Relaxed structures from a DFT study of these cases:
- the reaction MoCl5 → MoCl4* + Cl* at a full inhibitor layer of (dimethylamino)trimethylsilane (bound by SiMe3(NMe2) + H* → SiC3H9* + C2H7N; 2.5 per nm²), less one molecule per cell, on amorphous HfO2 with 6.7 OH per nm²
- the reaction O-[C3H9Si]* + MoCl5 → O-MoCl4* + [C3H9Si]Cl at a full inhibitor layer of (dimethylamino)trimethylsilane (bound by SiMe3(NMe2) + H* → SiC3H9* + C2H7N; 2.5 per nm²), less one molecule per cell, on amorphous HfO2 with 6.7 OH per nm²
- MoCl5 adsorbed on a full inhibitor layer of (dimethylamino)trimethylsilane (bound by SiMe3(NMe2) + H* → SiC3H9* + C2H7N; 2.5 per nm²), less one molecule per cell, on amorphous HfO2 with 6.7 OH per nm²
- the reaction O-H* + MoCl5 → O-MoCl4* + HCl at a full inhibitor layer of (dimethylamino)trimethylsilane (bound by SiMe3(NMe2) + H* → SiC3H9* + C2H7N; 2.5 per nm²), less one molecule per cell, on amorphous HfO2 with 6.7 OH per nm²
- the reaction O-[C3H9Si]* + MoCl5 → O-MoCl4* + [C3H9Si]Cl at a full inhibitor layer of (dimethylamino)trimethylsilane (bound by SiMe3(NMe2) + H* → SiC3H9* + C2H7N; 2.5 per nm²) on amorphous HfO2 with 6.7 OH per nm²
- the reaction O-H* + MoCl5 → O-MoCl4* + HCl at a full inhibitor layer of (dimethylamino)trimethylsilane (bound by SiMe3(NMe2) + H* → SiC3H9* + C2H7N; 2.5 per nm²) on amorphous HfO2 with 6.7 OH per nm²
- MoCl5 adsorbed on a full inhibitor layer of (dimethylamino)trimethylsilane (bound by SiMe3(NMe2) + H* → SiC3H9* + C2H7N; 2.5 per nm²) on amorphous HfO2 with 6.7 OH per nm²
- the reaction MoCl5 → MoCl4* + Cl* at a full inhibitor layer of (dimethylamino)trimethylsilane (bound by SiMe3(NMe2) + H* → SiC3H9* + C2H7N; 2.5 per nm²) on amorphous HfO2 with 6.7 OH per nm²

They can include metastable forms and reference structures, such as a clean host or a free molecule. Learned potentials proposed many of the starting structures, and made any amorphous part.

A slab (C6Cl4H29Hf28MoO63Si2, net moment 1 μB), relaxed in r2SCAN+rVV10 with the first 49 atoms held:
133
Lattice="11.0452 0 0 -0.3012 10.8186 0 0 0 30" pbc="T T F"
H 3.936 6.808 6
O 4.147 7.473 6.655
H 0.503 1.544 7.021
H 2.618 3.776 7.005
O 1.034 0.885 7.479
O 1.971 3.436 7.627
H 6.892 8.544 7.691
O 1.544 9.102 7.87
O 9.528 8.735 8.066
Hf 3.057 7.979 8.209
H 4.377 10.627 8.22
O 2.018 6.307 8.3
O 4.565 9.685 8.312
O 6.901 8.257 8.61
Hf -0.088 9.996 8.559
O 10.165 4.413 8.75
Hf 2.333 1.742 8.914
O 4.261 1.958 8.916
Hf 1.026 4.792 8.981
H 6.879 6.044 8.958
O 9.872 0.572 9.287
O 6.962 5.309 9.578
O 7.571 2.533 9.751
Hf 8.725 8.243 9.782
O 1.72 0.124 9.932
Hf 5.617 9.168 10.042
O 1.548 3.061 10.13
Hf 8.717 4.309 10.109
O 3.958 7.954 10.117
Hf 5.618 2.347 10.356
O 9.403 6.454 10.389
O 10.53 9.066 10.431
O 5.564 0.263 10.567
Hf 8.797 1.012 10.78
O 7.66 9.826 10.836
O 0.983 5.385 10.872
O 5.046 4.194 10.951
O 6.887 7.56 10.973
O 9.74 2.813 11.216
Hf 6.206 5.764 11.69
O 1.466 8.172 11.661
Hf 0.733 10.249 11.7
Hf -0.152 6.857 11.828
Hf 0.517 3.438 11.92
O 7.726 4.499 11.956
O 4.279 2.079 12.061
O 6.846 1.814 12.203
Hf 3.387 7.977 12.179
O 5.192 9.052 12.168
O 9.973 0.165 12.252
O 0.991 1.484 12.336
O 4.175 6.115 12.333
Hf 5.175 0.307 12.636
O 10.3 5.044 12.605
O 2.798 10.182 12.563
Hf 4.033 3.99 12.775
O 9.402 8.106 12.78
Hf 7.382 8.686 12.754
O 2.089 3.882 13.157
O 6.769 6.867 13.493
O 6.698 10.458 13.477
Hf 7.492 3.143 13.598
O 5.783 4.278 13.601
O 0.457 9.908 13.732
O 0.371 6.903 13.923
Hf 10.794 1.064 13.978
O 8.863 1.727 14.231
O -0.078 3.154 14.227
O 2.999 8.1 14.241
O 4.47 0.107 14.543
Hf 10.194 5.171 14.59
Hf 10.134 8.602 14.738
O 8.282 4.658 14.818
O 7.952 8.795 14.842
Hf 2.261 10.081 14.757
H 5.822 4.81 14.928
O 6.524 1.869 14.993
O 3.185 5.196 15.018
Hf 7.919 0.159 15.119
O 1.572 1.237 15.071
Hf 1.825 3.328 15.143
O 3.914 2.886 15.209
Hf 7.35 6.713 15.44
Hf 1.894 6.83 15.388
O 9.636 10.543 15.377
O 9.417 6.859 15.598
O 0.752 5.067 15.781
O 5.875 5.233 15.873
O 0.995 8.628 15.877
Hf 4.926 1.365 16.046
O 6.141 7.738 16.62
Hf 4.135 4.662 16.709
H 6.128 8.695 16.722
O 3.123 10.722 16.695
O 6.669 0.039 16.815
H 9.243 1.678 17.156
O 2.38 3.507 17.219
O 3.014 6.455 17.168
H 2.513 10.801 17.435
H 7.892 2.716 17.624
O 5.07 2.849 17.558
H 0.785 0.996 17.698
H 9.372 9.962 17.794
C 8.489 1.857 17.937
H 10.366 4.021 17.921
H 3.272 7.045 17.88
Si 7.532 0.277 18.249
H 8.125 8.76 18.202
H 5.692 2.942 18.29
Cl 8.029 5.756 18.286
C 8.51 9.754 18.433
Si 1.558 3.193 18.638
H 0.286 5.304 18.628
O 4.941 5.41 18.636
C 1.115 1.372 18.671
C 0.032 4.246 18.717
H 9.051 2.157 18.823
H 1.969 0.777 19.013
H 0.31 1.187 19.387
H 5.576 1.141 19.541
H 8.871 9.721 19.465
C 6.289 0.319 19.627
H 5.422 10.202 19.619
H 10.553 4.104 19.667
Mo 6.184 5.643 19.786
H 3.616 3.056 20.041
C 2.658 3.58 20.083
H 2.865 4.648 20.168
Cl 6.585 7.836 20.288
Cl 7.013 3.572 20.387
H 6.77 0.405 20.604
H 2.165 3.28 21.012
Cl 5.037 5.577 21.791

A slab (C6Cl5H30Hf28MoO63Si2, net moment 1 μB), relaxed in r2SCAN+rVV10 with the first 49 atoms held:
135
Lattice="11.0452 0 0 -0.3012 10.8186 0 0 0 30" pbc="T T F"
H 3.936 6.808 6
O 4.147 7.473 6.655
H 0.503 1.544 7.021
H 2.618 3.776 7.005
O 1.034 0.885 7.479
O 1.971 3.436 7.627
H 6.892 8.544 7.691
O 1.544 9.102 7.87
O 9.528 8.735 8.066
Hf 3.057 7.979 8.209
H 4.377 10.627 8.22
O 2.018 6.307 8.3
O 4.565 9.685 8.312
O 6.901 8.257 8.61
Hf -0.088 9.996 8.559
O 10.165 4.413 8.75
Hf 2.333 1.742 8.914
O 4.261 1.958 8.916
Hf 1.026 4.792 8.981
H 6.879 6.044 8.958
O 9.872 0.572 9.287
O 6.962 5.309 9.578
O 7.571 2.533 9.751
Hf 8.725 8.243 9.782
O 1.72 0.124 9.932
Hf 5.617 9.168 10.042
O 1.548 3.061 10.13
Hf 8.717 4.309 10.109
O 3.958 7.954 10.117
Hf 5.618 2.347 10.356
O 9.403 6.454 10.389
O 10.53 9.066 10.431
O 5.564 0.263 10.567
Hf 8.797 1.012 10.78
O 7.66 9.826 10.836
O 0.983 5.385 10.872
O 5.046 4.194 10.951
O 6.887 7.56 10.973
O 9.74 2.813 11.216
Hf 6.206 5.764 11.69
O 1.466 8.172 11.661
Hf 0.733 10.249 11.7
Hf -0.152 6.857 11.828
Hf 0.517 3.438 11.92
O 7.726 4.499 11.956
O 4.279 2.079 12.061
O 6.846 1.814 12.203
Hf 3.387 7.977 12.179
O 5.192 9.052 12.168
O 10 0.177 12.227
O 1.014 1.508 12.349
O 4.188 6.129 12.358
O 10.281 5.048 12.596
O 2.808 10.199 12.567
Hf 5.166 0.295 12.674
Hf 7.392 8.715 12.741
Hf 4.014 3.948 12.805
O 9.415 8.116 12.795
O 2.047 4.052 13.17
O 6.8 6.871 13.432
O 6.715 10.448 13.529
Hf 7.436 3.139 13.589
O 5.773 4.308 13.637
O 0.455 9.92 13.719
O 0.395 6.874 13.91
Hf 10.787 1.091 13.972
O 8.833 1.756 14.191
O -0.068 3.177 14.221
O 3.005 8.117 14.241
O 4.484 0.05 14.601
Hf 10.257 5.147 14.579
O 3.8 2.777 14.726
Hf 10.166 8.611 14.745
O 8.28 4.734 14.794
Hf 2.243 10.085 14.755
H 5.696 5.074 14.893
O 7.935 8.707 14.866
O 1.522 1.274 15.076
O 6.432 1.745 15.066
Hf 1.863 3.365 15.132
Hf 7.945 0.207 15.195
O 3.238 5.255 15.171
Hf 7.512 6.668 15.289
O 9.626 10.535 15.306
Hf 1.906 6.837 15.374
O 9.521 6.831 15.623
O 0.785 5.059 15.825
O 5.809 5.598 15.775
O 0.976 8.643 15.851
Hf 4.667 1.551 15.984
O 3.248 0.014 16.642
Hf 4.232 5.023 16.933
O 5.318 3.253 17.138
O 7.292 10.133 17.116
Cl 8.361 2.012 17.221
O 2.739 3.44 17.167
O 2.934 6.732 17.209
O 6.907 7.421 17.216
H 6.277 3.248 17.272
H 2.643 0.099 17.385
H 0.01 2.146 17.371
H 6.99 8.365 17.439
H 10.637 3.842 17.702
H 6.234 6.947 17.794
H 2.957 7.314 17.971
C 0.086 2.958 18.102
Cl 5.485 0.573 18.488
O 5.193 5.872 18.505
Si 1.832 3.274 18.588
Mo 7.935 0.05 18.702
Cl 9.879 10.339 18.764
H 10.56 2.618 18.969
H 1.272 5.623 19.058
H 2.045 0.884 19.19
H 7.992 4.778 19.224
C 1.899 4.876 19.547
C 2.411 1.828 19.604
H 8.046 6.509 19.605
H 3.487 1.757 19.74
H 2.89 5.308 19.695
H 5.487 3.034 19.842
C 7.645 5.546 19.924
Si 5.782 5.512 20.026
Cl 7.124 9.151 20.122
Cl 8.035 1.663 20.354
H 1.483 4.694 20.543
H 1.953 1.911 20.595
C 5.253 3.811 20.57
H 4.188 3.764 20.8
H 4.951 7.733 20.823
H 8.082 5.309 20.898
C 5.059 6.733 21.242
H 5.789 3.556 21.49
H 4.071 6.397 21.569
H 5.684 6.819 22.135

A slab (C6Cl5H30Hf28MoO63Si2, net moment 1 μB), relaxed in r2SCAN+rVV10 with the first 49 atoms held:
135
Lattice="11.0452 0 0 -0.3012 10.8186 0 0 0 30" pbc="T T F"
H 3.936 6.808 6
O 4.147 7.473 6.655
H 0.503 1.544 7.021
H 2.618 3.776 7.005
O 1.034 0.885 7.479
O 1.971 3.436 7.627
H 6.892 8.544 7.691
O 1.544 9.102 7.87
O 9.528 8.735 8.066
Hf 3.057 7.979 8.209
H 4.377 10.627 8.22
O 2.018 6.307 8.3
O 4.565 9.685 8.312
O 6.901 8.257 8.61
Hf -0.088 9.996 8.559
O 10.165 4.413 8.75
Hf 2.333 1.742 8.914
O 4.261 1.958 8.916
Hf 1.026 4.792 8.981
H 6.879 6.044 8.958
O 9.872 0.572 9.287
O 6.962 5.309 9.578
O 7.571 2.533 9.751
Hf 8.725 8.243 9.782
O 1.72 0.124 9.932
Hf 5.617 9.168 10.042
O 1.548 3.061 10.13
Hf 8.717 4.309 10.109
O 3.958 7.954 10.117
Hf 5.618 2.347 10.356
O 9.403 6.454 10.389
O 10.53 9.066 10.431
O 5.564 0.263 10.567
Hf 8.797 1.012 10.78
O 7.66 9.826 10.836
O 0.983 5.385 10.872
O 5.046 4.194 10.951
O 6.887 7.56 10.973
O 9.74 2.813 11.216
Hf 6.206 5.764 11.69
O 1.466 8.172 11.661
Hf 0.733 10.249 11.7
Hf -0.152 6.857 11.828
Hf 0.517 3.438 11.92
O 7.726 4.499 11.956
O 4.279 2.079 12.061
O 6.846 1.814 12.203
Hf 3.387 7.977 12.179
O 5.192 9.052 12.168
O 10 0.179 12.227
O 1.015 1.508 12.349
O 4.187 6.13 12.357
O 10.28 5.048 12.596
O 2.808 10.198 12.567
Hf 5.169 0.297 12.673
Hf 7.393 8.704 12.742
Hf 4.014 3.948 12.805
O 9.418 8.115 12.797
O 2.047 4.054 13.168
O 6.806 6.864 13.434
O 6.721 10.444 13.518
Hf 7.428 3.145 13.59
O 5.768 4.319 13.643
O 0.454 9.919 13.719
O 0.4 6.87 13.91
Hf 10.785 1.093 13.97
O 8.834 1.772 14.193
O -0.066 3.179 14.219
O 3.004 8.112 14.242
O 4.486 0.045 14.598
Hf 10.26 5.148 14.58
O 3.796 2.769 14.715
Hf 10.168 8.614 14.746
O 8.278 4.743 14.803
Hf 2.244 10.082 14.751
H 5.66 5.146 14.892
O 7.936 8.698 14.871
O 6.427 1.745 15.049
O 1.52 1.271 15.073
Hf 1.863 3.362 15.128
Hf 7.938 0.213 15.178
O 3.23 5.242 15.179
Hf 7.526 6.671 15.304
O 9.619 10.538 15.3
Hf 1.908 6.835 15.378
O 9.535 6.835 15.628
O 0.785 5.056 15.829
O 5.777 5.661 15.773
O 0.978 8.641 15.852
Hf 4.663 1.549 15.977
O 3.246 0.009 16.635
Hf 4.228 5.012 16.94
O 5.341 3.261 17.095
O 7.195 10.151 17.061
Cl 8.332 2.012 17.239
H 6.299 3.246 17.24
O 2.752 3.41 17.165
O 2.941 6.725 17.218
H 0.017 2.082 17.325
H 2.649 0.089 17.384
O 7.057 7.196 17.351
H 10.629 3.779 17.638
H 6.33 6.712 17.863
H 7.374 7.931 17.895
C 0.081 2.901 18.048
H 2.969 7.316 17.973
Cl 5.441 0.603 18.5
O 5.197 5.792 18.548
Mo 7.867 0.013 18.646
Si 1.816 3.228 18.565
Cl 9.805 10.244 18.68
H 10.548 2.565 18.913
H 1.237 5.574 19.02
H 1.998 0.836 19.164
H 7.967 4.729 19.324
C 1.856 4.83 19.526
C 2.357 1.777 19.593
H 2.843 5.265 19.689
H 3.426 1.695 19.772
H 5.421 2.949 19.866
H 8.032 6.409 19.885
Cl 7.048 9.039 20.001
Si 5.725 5.418 20.091
C 7.592 5.43 20.077
Cl 8.016 1.547 20.376
H 1.422 4.652 20.514
H 1.86 1.862 20.565
C 5.171 3.717 20.6
H 4.1 3.672 20.803
H 4.968 7.657 20.919
H 7.965 5.084 21.045
C 4.977 6.634 21.294
H 5.683 3.446 21.528
H 3.948 6.351 21.529
H 5.533 6.634 22.236

A slab (C6Cl5H30Hf28MoO63Si2, net moment 1 μB), relaxed in r2SCAN+rVV10 with the first 49 atoms held:
135
Lattice="11.0452 0 0 -0.3012 10.8186 0 0 0 30" pbc="T T F"
H 3.936 6.808 6
O 4.147 7.473 6.655
H 0.503 1.544 7.021
H 2.618 3.776 7.005
O 1.034 0.885 7.479
O 1.971 3.436 7.627
H 6.892 8.544 7.691
O 1.544 9.102 7.87
O 9.528 8.735 8.066
Hf 3.057 7.979 8.209
H 4.377 10.627 8.22
O 2.018 6.307 8.3
O 4.565 9.685 8.312
O 6.901 8.257 8.61
Hf -0.088 9.996 8.559
O 10.165 4.413 8.75
Hf 2.333 1.742 8.914
O 4.261 1.958 8.916
Hf 1.026 4.792 8.981
H 6.879 6.044 8.958
O 9.872 0.572 9.287
O 6.962 5.309 9.578
O 7.571 2.533 9.751
Hf 8.725 8.243 9.782
O 1.72 0.124 9.932
Hf 5.617 9.168 10.042
O 1.548 3.061 10.13
Hf 8.717 4.309 10.109
O 3.958 7.954 10.117
Hf 5.618 2.347 10.356
O 9.403 6.454 10.389
O 10.53 9.066 10.431
O 5.564 0.263 10.567
Hf 8.797 1.012 10.78
O 7.66 9.826 10.836
O 0.983 5.385 10.872
O 5.046 4.194 10.951
O 6.887 7.56 10.973
O 9.74 2.813 11.216
Hf 6.206 5.764 11.69
O 1.466 8.172 11.661
Hf 0.733 10.249 11.7
Hf -0.152 6.857 11.828
Hf 0.517 3.438 11.92
O 7.726 4.499 11.956
O 4.279 2.079 12.061
O 6.846 1.814 12.203
Hf 3.387 7.977 12.179
O 5.192 9.052 12.168
O 9.979 0.179 12.241
O 1 1.498 12.349
O 4.192 6.132 12.363
O 10.28 5.043 12.597
O 2.767 10.174 12.554
Hf 5.211 0.314 12.653
Hf 4.041 3.942 12.829
O 9.4 8.112 12.799
Hf 7.379 8.725 12.763
O 2.065 4.051 13.155
O 6.794 6.871 13.472
O 6.726 10.468 13.544
Hf 7.439 3.161 13.59
O 5.782 4.359 13.668
O 0.429 9.896 13.722
O 0.382 6.86 13.922
Hf 10.761 1.074 13.976
O 8.84 1.79 14.239
O -0.054 3.162 14.201
O 2.995 8.081 14.242
O 4.449 0.012 14.513
Hf 10.249 5.139 14.582
O 3.82 2.73 14.725
Hf 10.135 8.608 14.732
Hf 2.234 10.07 14.734
O 8.267 4.752 14.81
O 6.438 1.861 14.927
O 7.917 8.704 14.885
O 1.53 1.218 15.061
Hf 1.873 3.322 15.1
H 5.658 5.094 15.101
O 3.217 5.168 15.238
Hf 7.892 0.27 15.254
Hf 7.48 6.648 15.325
O 9.59 10.526 15.328
Hf 1.915 6.797 15.375
O 9.491 6.831 15.625
O 0.763 5.022 15.83
Hf 4.765 1.437 15.897
O 0.972 8.614 15.864
O 5.795 5.574 15.993
O 5.995 10.552 16.61
O 3.033 10.797 16.672
Hf 4.134 4.853 17.049
H 6.511 8.744 17.033
O 2.622 3.323 17.148
O 2.966 6.691 17.194
O 7.012 7.901 17.2
H 2.67 0.161 17.341
O 5.252 3.016 17.273
H 10.849 1.85 17.385
H 6.603 0.04 17.477
Cl 8.287 1.685 17.454
H 6.208 3.035 17.451
H 0.947 0.564 17.678
H 2.917 7.22 17.994
Cl 9.935 8.965 17.987
C 0.557 1.496 18.09
Cl 8.178 5.628 18.301
H 0.057 4.502 18.369
Si 1.795 2.814 18.522
Mo 8.219 7.868 18.752
H 0.004 1.25 19.003
O 4.344 5.235 18.982
C 0.809 4.274 19.129
H 3.448 1.162 19.307
H 1.415 5.171 19.267
H 3.842 8.222 19.607
C 3.053 2.105 19.7
Cl 6.778 9.362 19.655
H 3.899 2.775 19.849
H 2.274 7.474 20.003
H 0.285 4.063 20.065
C 3.321 7.565 20.312
Si 4.165 5.892 20.473
H 2.602 1.89 20.671
Cl 9.053 7.394 20.823
H 6.357 6.992 20.941
H 6.47 5.238 21.106
H 2.198 4.536 21.306
C 5.829 6.105 21.284
H 3.315 8.084 21.275
C 3.179 4.841 21.663
H 3.732 3.943 21.947
H 5.71 6.216 22.365
H 3.032 5.429 22.575

A slab (C6Cl5H30Hf28MoO63Si2, net moment 1 μB), relaxed in r2SCAN+rVV10 with the first 49 atoms held:
135
Lattice="11.0452 0 0 -0.3012 10.8186 0 0 0 30" pbc="T T F"
H 3.936 6.808 6
O 4.147 7.473 6.655
H 0.503 1.544 7.021
H 2.618 3.776 7.005
O 1.034 0.885 7.479
O 1.971 3.436 7.627
H 6.892 8.544 7.691
O 1.544 9.102 7.87
O 9.528 8.735 8.066
Hf 3.057 7.979 8.209
H 4.377 10.627 8.22
O 2.018 6.307 8.3
O 4.565 9.685 8.312
O 6.901 8.257 8.61
Hf -0.088 9.996 8.559
O 10.165 4.413 8.75
Hf 2.333 1.742 8.914
O 4.261 1.958 8.916
Hf 1.026 4.792 8.981
H 6.879 6.044 8.958
O 9.872 0.572 9.287
O 6.962 5.309 9.578
O 7.571 2.533 9.751
Hf 8.725 8.243 9.782
O 1.72 0.124 9.932
Hf 5.617 9.168 10.042
O 1.548 3.061 10.13
Hf 8.717 4.309 10.109
O 3.958 7.954 10.117
Hf 5.618 2.347 10.356
O 9.403 6.454 10.389
O 10.53 9.066 10.431
O 5.564 0.263 10.567
Hf 8.797 1.012 10.78
O 7.66 9.826 10.836
O 0.983 5.385 10.872
O 5.046 4.194 10.951
O 6.887 7.56 10.973
O 9.74 2.813 11.216
Hf 6.206 5.764 11.69
O 1.466 8.172 11.661
Hf 0.733 10.249 11.7
Hf -0.152 6.857 11.828
Hf 0.517 3.438 11.92
O 7.726 4.499 11.956
O 4.279 2.079 12.061
O 6.846 1.814 12.203
Hf 3.387 7.977 12.179
O 5.192 9.052 12.168
O 9.984 0.176 12.235
O 1.003 1.499 12.352
O 4.189 6.132 12.364
O 10.279 5.042 12.596
O 2.776 10.178 12.562
Hf 5.211 0.312 12.654
Hf 4.04 3.94 12.829
O 9.398 8.115 12.798
Hf 7.374 8.725 12.767
O 2.064 4.049 13.159
O 6.794 6.869 13.472
Hf 7.437 3.161 13.59
O 6.725 10.469 13.553
O 5.779 4.359 13.669
O 0.436 9.899 13.72
O 0.38 6.858 13.912
Hf 10.759 1.073 13.971
O 8.839 1.785 14.223
O -0.055 3.161 14.201
O 3.003 8.084 14.239
O 4.467 0.013 14.527
Hf 10.25 5.134 14.581
O 3.818 2.724 14.728
Hf 10.135 8.609 14.725
Hf 2.242 10.073 14.733
O 8.267 4.752 14.809
O 7.91 8.698 14.892
O 6.45 1.877 14.951
O 1.518 1.219 15.071
Hf 1.871 3.317 15.105
H 5.648 5.11 15.101
O 3.213 5.156 15.237
Hf 7.897 0.28 15.262
Hf 7.485 6.646 15.327
O 9.591 10.518 15.317
Hf 1.914 6.796 15.354
O 9.498 6.831 15.62
O 0.766 5.019 15.826
Hf 4.766 1.443 15.912
O 0.977 8.611 15.851
O 5.785 5.589 15.993
O 6.017 10.621 16.665
O 3.014 10.817 16.671
Hf 4.122 4.863 17.043
H 6.591 8.724 17.12
O 2.629 3.288 17.168
O 2.956 6.712 17.158
O 7.088 7.877 17.242
H 2.602 0.214 17.28
H 0.512 1.041 17.321
O 5.265 3.041 17.281
Cl 8.469 1.668 17.431
H 6.224 3.092 17.427
H 6.659 0.127 17.513
H 2.956 7.294 17.92
Cl 10.064 8.879 18.022
Cl 8.228 5.544 18.217
C 0.86 1.218 18.342
H 10.87 4.104 18.368
Si 1.86 2.786 18.585
H 1.402 0.332 18.692
Mo 8.342 7.769 18.752
H 1.13 5.137 18.945
H 11.005 1.291 18.958
C 0.68 4.148 19.047
O 4.307 5.342 18.953
H 4.319 8.417 19.081
H 3.728 1.485 19.503
H 2.666 8.141 19.674
Cl 6.976 9.265 19.748
C 3.172 2.366 19.841
C 3.731 8.011 19.908
H 3.89 3.166 20.01
H 0.303 4.038 20.066
Si 4.121 6.215 20.329
H 6.581 6.123 20.687
H 2.7 2.104 20.793
Cl 9.159 7.164 20.795
H 3.924 8.649 20.775
H 1.736 5.863 21.013
C 5.694 6.059 21.316
C 2.721 5.633 21.421
H 2.761 4.562 21.627
H 5.728 5.078 21.799
H 5.779 6.819 22.096
H 2.806 6.153 22.381

A slab (C6H30Hf28O63Si2), relaxed in r2SCAN+rVV10 with the first 49 atoms held:
129
Lattice="11.0452 0 0 -0.3012 10.8186 0 0 0 30" pbc="T T F"
H 3.936 6.808 6
O 4.147 7.473 6.655
H 0.503 1.544 7.021
H 2.618 3.776 7.005
O 1.034 0.885 7.479
O 1.971 3.436 7.627
H 6.892 8.544 7.691
O 1.544 9.102 7.87
O 9.528 8.735 8.066
Hf 3.057 7.979 8.209
H 4.377 10.627 8.22
O 2.018 6.307 8.3
O 4.565 9.685 8.312
O 6.901 8.257 8.61
Hf -0.088 9.996 8.559
O 10.165 4.413 8.75
Hf 2.333 1.742 8.914
O 4.261 1.958 8.916
Hf 1.026 4.792 8.981
H 6.879 6.044 8.958
O 9.872 0.572 9.287
O 6.962 5.309 9.578
O 7.571 2.533 9.751
Hf 8.725 8.243 9.782
O 1.72 0.124 9.932
Hf 5.617 9.168 10.042
O 1.548 3.061 10.13
Hf 8.717 4.309 10.109
O 3.958 7.954 10.117
Hf 5.618 2.347 10.356
O 9.403 6.454 10.389
O 10.53 9.066 10.431
O 5.564 0.263 10.567
Hf 8.797 1.012 10.78
O 7.66 9.826 10.836
O 0.983 5.385 10.872
O 5.046 4.194 10.951
O 6.887 7.56 10.973
O 9.74 2.813 11.216
Hf 6.206 5.764 11.69
O 1.466 8.172 11.661
Hf 0.733 10.249 11.7
Hf -0.152 6.857 11.828
Hf 0.517 3.438 11.92
O 7.726 4.499 11.956
O 4.279 2.079 12.061
O 6.846 1.814 12.203
Hf 3.387 7.977 12.179
O 5.192 9.052 12.168
O 9.96 0.169 12.263
O 0.986 1.482 12.342
O 4.177 6.114 12.341
O 2.792 10.178 12.546
Hf 5.161 0.299 12.63
O 10.295 5.041 12.596
Hf 7.388 8.703 12.741
Hf 4.038 3.984 12.794
O 9.405 8.097 12.787
O 2.088 3.912 13.156
O 6.745 6.89 13.47
O 6.697 10.465 13.484
Hf 7.49 3.136 13.602
O 5.795 4.277 13.607
O 0.448 9.908 13.73
O 0.378 6.885 13.921
Hf 10.793 1.068 13.992
O -0.064 3.162 14.22
O 3.005 8.109 14.24
O 8.866 1.735 14.262
O 4.443 0.114 14.523
Hf 10.222 5.163 14.58
O 8.281 4.703 14.81
Hf 10.151 8.602 14.75
O 7.949 8.774 14.83
Hf 2.249 10.08 14.754
H 5.795 4.878 14.93
Hf 7.914 0.141 15.139
O 1.574 1.234 15.071
O 6.564 1.879 15.072
O 3.913 2.859 15.145
Hf 1.862 3.341 15.145
O 3.198 5.21 15.055
Hf 7.412 6.704 15.371
Hf 1.916 6.81 15.382
O 9.631 10.529 15.399
O 9.45 6.848 15.628
O 0.748 5.061 15.807
O 5.873 5.32 15.855
O 0.989 8.627 15.869
Hf 4.91 1.355 16.031
O 3.11 10.7 16.696
O 6.229 10.729 16.69
Hf 4.181 4.707 16.82
O 6.568 7.725 16.889
H 6.119 9.795 16.957
H 10.287 3.044 17.227
O 2.403 3.538 17.221
O 2.993 6.512 17.164
H 0.089 1.491 17.365
H 5.932 7.244 17.433
H 2.509 10.745 17.445
O 5.032 2.81 17.561
C 10.891 2.419 17.892
H 7.641 4.092 17.894
H 3.104 6.971 17.998
H 8.225 5.742 18.139
H 5.564 2.844 18.358
Si 1.377 3.303 18.503
O 4.973 5.46 18.514
C 7.802 4.868 18.648
H 0.448 5.593 18.568
H 10.254 2.154 18.742
H 2.553 1.267 19.322
H 8.569 4.51 19.34
C 0.93 4.931 19.29
Si 6.226 5.334 19.556
C 2.269 2.234 19.746
H 1.82 5.433 19.678
H 6.705 7.753 19.71
H 3.186 2.722 20.085
H 0.246 4.78 20.128
H 5.795 2.998 20.435
C 6.495 6.96 20.432
H 1.648 2.041 20.624
C 5.829 4.016 20.835
H 5.619 7.254 21.015
H 7.347 6.901 21.114
H 4.855 4.214 21.291
H 6.572 4.013 21.636
